Relaxed structures: I4/mmm Ba3In2O6(001) on Pn-3m Cu2O(110)

3 cells of Ba3In2O6(001) on 2 of Cu2O(110), with [010] along [001]; the film is strained by +1.1% and −4.7% in the plane and +1.8% along its normal. The learned potential PET-MAD placed the film on the substrate, for up to three pairs of terminations. DFT then relaxed up to 6 Å on each side of the interface, with the rest of the substrate held and the rest of the film rigid, and the same atoms of each slab alone.

The interface (27 Ba, 64 Cu, 18 In and 86 O atoms), relaxed in r2SCAN+rVV10:
195
Lattice="4.2398 0 0 0 11.9919 0 0 0 69.12" pbc="T T F"
Cu 1.817 3.002 7.021
Cu 1.817 8.998 7.021
O 2.245 0.005 7.703
O 0.049 3.002 7.674
O 2.245 6.001 7.703
O 0.049 8.998 7.674
Cu 3.363 1.411 7.832
Cu 3.365 4.595 7.836
Cu 3.363 7.407 7.832
Cu 3.365 10.591 7.836
Cu 1.143 0.005 9.15
Cu 1.143 6.001 9.15
Cu 0.923 2.997 9.337
Cu 0.923 8.993 9.337
O 0.05 0.005 10.65
O 0.05 6.001 10.65
Cu 3.24 1.518 10.693
O 2.153 3.004 10.717
Cu 3.244 4.486 10.688
Cu 3.24 7.514 10.693
O 2.153 9 10.717
Cu 3.244 10.482 10.688
Cu 1.06 0 12.172
Cu 1.06 2.998 12.172
Cu 1.06 5.996 12.172
Cu 1.06 8.994 12.172
O 2.12 0 13.671
Cu 3.18 1.499 13.671
O 0 2.998 13.671
Cu 3.18 4.497 13.671
O 2.12 5.996 13.671
Cu 3.18 7.495 13.671
O 0 8.994 13.671
Cu 3.18 10.493 13.671
Cu 1.06 0 15.17
Cu 1.06 2.998 15.17
Cu 1.06 5.996 15.17
Cu 1.06 8.994 15.17
O 0 0 16.669
Cu 3.18 1.499 16.669
O 2.12 2.998 16.669
Cu 3.18 4.497 16.669
O 0 5.996 16.669
Cu 3.18 7.495 16.669
O 2.12 8.994 16.669
Cu 3.18 10.493 16.669
Cu 1.06 0 18.168
Cu 1.06 2.998 18.168
Cu 1.06 5.996 18.168
Cu 1.06 8.994 18.168
O 2.12 0 19.667
Cu 3.18 1.499 19.667
O 0 2.998 19.667
Cu 3.18 4.497 19.667
O 2.12 5.996 19.667
Cu 3.18 7.495 19.667
O 0 8.994 19.667
Cu 3.18 10.493 19.667
Cu 1.06 0 21.166
Cu 1.06 2.998 21.166
Cu 1.06 5.996 21.166
Cu 1.06 8.994 21.166
O 0 0 22.665
Cu 3.18 1.499 22.665
O 2.12 2.998 22.665
Cu 3.18 4.497 22.665
O 0 5.996 22.665
Cu 3.18 7.495 22.665
O 2.12 8.994 22.665
Cu 3.18 10.493 22.665
Cu 1.06 0 24.164
Cu 1.06 2.998 24.164
Cu 1.06 5.996 24.164
Cu 1.06 8.994 24.164
Cu 3.263 1.54 25.496
O 2.331 11.947 25.472
Cu 3.126 4.558 25.642
Cu 3.344 10.414 25.552
O 4.233 3.093 25.659
O 2.056 6.051 25.701
Cu 3.204 7.491 25.704
O 0.138 8.906 25.756
Cu 1.094 0.029 26.823
Cu 0.872 5.995 27.122
Cu 0.841 3.03 27.301
Cu 1.076 8.979 27.367
O 3.951 0.115 28.015
Cu 3.046 10.518 28.246
Cu 2.813 1.562 28.253
Cu 2.696 4.468 28.468
O 3.871 5.936 28.494
Cu 3.021 7.572 28.552
O 1.767 2.927 28.895
O 2.1 9.105 28.908
Cu 0.337 0.279 29.706
Cu 0.381 5.057 29.927
O 0.838 0.445 31.405
Ba 2.497 10.164 31.446
Ba 2.668 2.469 31.541
O 0.727 4.317 31.538
O 0.48 8.441 31.661
Ba 2.606 6.558 31.923
In 0.57 0.41 33.487
O 2.702 0.458 33.644
In 0.563 4.392 33.624
In 0.506 8.501 33.713
O 2.69 4.438 33.821
O 2.635 8.425 33.98
O 0.552 6.42 34.119
O 0.575 2.395 34.18
O 0.566 10.493 34.292
Ba 2.688 2.395 35.802
Ba 2.678 10.476 35.843
Ba 2.673 6.421 35.858
O 0.56 2.434 37.548
O 0.56 6.432 37.548
O 0.56 10.429 37.548
O 2.68 0.436 37.779
O 2.68 4.433 37.779
O 2.68 8.431 37.779
In 0.56 0.436 38.096
In 0.56 4.433 38.096
In 0.56 8.43 38.096
Ba 2.68 2.435 39.869
Ba 2.68 6.432 39.869
Ba 2.68 10.429 39.869
O 0.561 0.436 40.191
O 0.561 4.434 40.191
O 0.561 8.431 40.191
O 2.68 2.435 42.448
O 2.68 6.432 42.448
O 2.68 10.429 42.448
Ba 0.561 0.436 42.771
Ba 0.561 4.433 42.771
Ba 0.561 8.43 42.771
In 2.68 2.434 44.544
In 2.68 6.432 44.544
In 2.68 10.429 44.544
O 0.56 2.435 44.862
O 0.56 6.432 44.862
O 0.56 10.43 44.862
O 2.68 0.436 45.092
O 2.68 4.433 45.092
O 2.68 8.43 45.092
Ba 0.56 0.435 46.805
Ba 0.56 4.433 46.805
Ba 0.56 8.43 46.805
O 2.68 0.436 48.518
O 2.68 4.433 48.518
O 2.68 8.431 48.518
O 0.56 2.434 48.749
O 0.56 6.432 48.749
O 0.56 10.429 48.749
In 2.68 2.434 49.066
In 2.68 6.432 49.066
In 2.68 10.429 49.066
Ba 0.56 0.436 50.839
Ba 0.56 4.433 50.839
Ba 0.56 8.431 50.839
O 2.68 2.435 51.161
O 2.68 6.432 51.161
O 2.68 10.43 51.161
O 0.56 0.436 53.418
O 0.56 4.433 53.418
O 0.56 8.431 53.418
Ba 2.68 2.434 53.741
Ba 2.68 6.432 53.741
Ba 2.68 10.429 53.741
In 0.56 0.436 55.514
In 0.56 4.433 55.514
In 0.56 8.43 55.514
O 2.68 0.436 55.832
O 2.68 4.434 55.832
O 2.68 8.431 55.832
O 0.56 2.434 56.062
O 0.56 6.432 56.062
O 0.56 10.429 56.062
Ba 2.68 2.434 57.781
Ba 2.68 6.431 57.781
Ba 2.68 10.428 57.781
O 0.562 2.437 59.45
O 0.562 6.434 59.45
O 0.562 10.432 59.45
O 2.68 0.436 59.781
O 2.68 4.433 59.781
O 2.68 8.43 59.781
In 0.56 0.438 60.054
In 0.56 4.435 60.054
In 0.56 8.433 60.054
Ba 2.682 2.433 61.839
Ba 2.682 6.431 61.839
Ba 2.682 10.428 61.839
O 0.556 0.444 62.125
O 0.556 4.441 62.125
O 0.556 8.438 62.125

The strained slab of I4/mmm Ba3In2O6(001) alone (27 Ba, 18 In and 54 O atoms), relaxed in r2SCAN+rVV10:
99
Lattice="4.2398 0 0 0 11.9919 0 0 0 44.8" pbc="T T F"
O 0.572 0.45 7.079
O 0.572 4.447 7.079
O 0.572 8.445 7.079
Ba 2.696 2.444 7.362
Ba 2.696 6.442 7.362
Ba 2.696 10.439 7.362
In 0.576 0.447 9.15
In 0.576 4.444 9.15
In 0.576 8.442 9.15
O 2.697 0.445 9.415
O 2.697 4.442 9.415
O 2.697 8.439 9.415
O 0.576 2.446 9.759
O 0.576 6.443 9.759
O 0.576 10.44 9.759
Ba 2.696 2.443 11.424
Ba 2.696 6.441 11.424
Ba 2.696 10.438 11.424
O 0.575 2.444 13.144
O 0.575 6.441 13.144
O 0.575 10.438 13.144
O 2.695 0.445 13.375
O 2.695 4.442 13.375
O 2.695 8.44 13.375
In 0.575 0.445 13.692
In 0.575 4.442 13.692
In 0.575 8.44 13.692
Ba 2.695 2.444 15.465
Ba 2.695 6.441 15.465
Ba 2.695 10.438 15.465
O 0.576 0.446 15.787
O 0.576 4.443 15.787
O 0.576 8.44 15.787
O 2.695 2.444 18.044
O 2.695 6.441 18.044
O 2.695 10.438 18.044
Ba 0.576 0.445 18.367
Ba 0.576 4.442 18.367
Ba 0.576 8.439 18.367
In 2.695 2.443 20.14
In 2.695 6.441 20.14
In 2.695 10.438 20.14
O 0.575 2.444 20.458
O 0.575 6.441 20.458
O 0.575 10.439 20.458
O 2.695 0.445 20.688
O 2.695 4.442 20.688
O 2.695 8.44 20.688
Ba 0.575 0.445 22.401
Ba 0.575 4.442 22.401
Ba 0.575 8.439 22.401
O 2.695 0.445 24.114
O 2.695 4.442 24.114
O 2.695 8.44 24.114
O 0.575 2.444 24.345
O 0.575 6.441 24.345
O 0.575 10.438 24.345
In 2.695 2.443 24.662
In 2.695 6.441 24.662
In 2.695 10.438 24.662
Ba 0.576 0.445 26.435
Ba 0.576 4.442 26.435
Ba 0.576 8.44 26.435
O 2.696 2.444 26.758
O 2.696 6.442 26.758
O 2.696 10.439 26.758
O 0.575 0.445 29.014
O 0.575 4.442 29.014
O 0.575 8.44 29.014
Ba 2.696 2.443 29.337
Ba 2.696 6.441 29.337
Ba 2.696 10.438 29.337
In 0.575 0.445 31.11
In 0.575 4.442 31.11
In 0.575 8.44 31.11
O 2.695 0.446 31.428
O 2.695 4.443 31.428
O 2.695 8.44 31.428
O 0.575 2.444 31.658
O 0.575 6.441 31.658
O 0.575 10.438 31.658
Ba 2.696 2.443 33.377
Ba 2.696 6.44 33.377
Ba 2.696 10.437 33.377
O 0.577 2.446 35.047
O 0.577 6.444 35.047
O 0.577 10.441 35.047
O 2.695 0.445 35.377
O 2.695 4.442 35.377
O 2.695 8.44 35.377
In 0.576 0.447 35.65
In 0.576 4.444 35.65
In 0.576 8.442 35.65
Ba 2.697 2.442 37.435
Ba 2.697 6.44 37.435
Ba 2.697 10.437 37.435
O 0.571 0.453 37.721
O 0.571 4.45 37.721
O 0.571 8.447 37.721
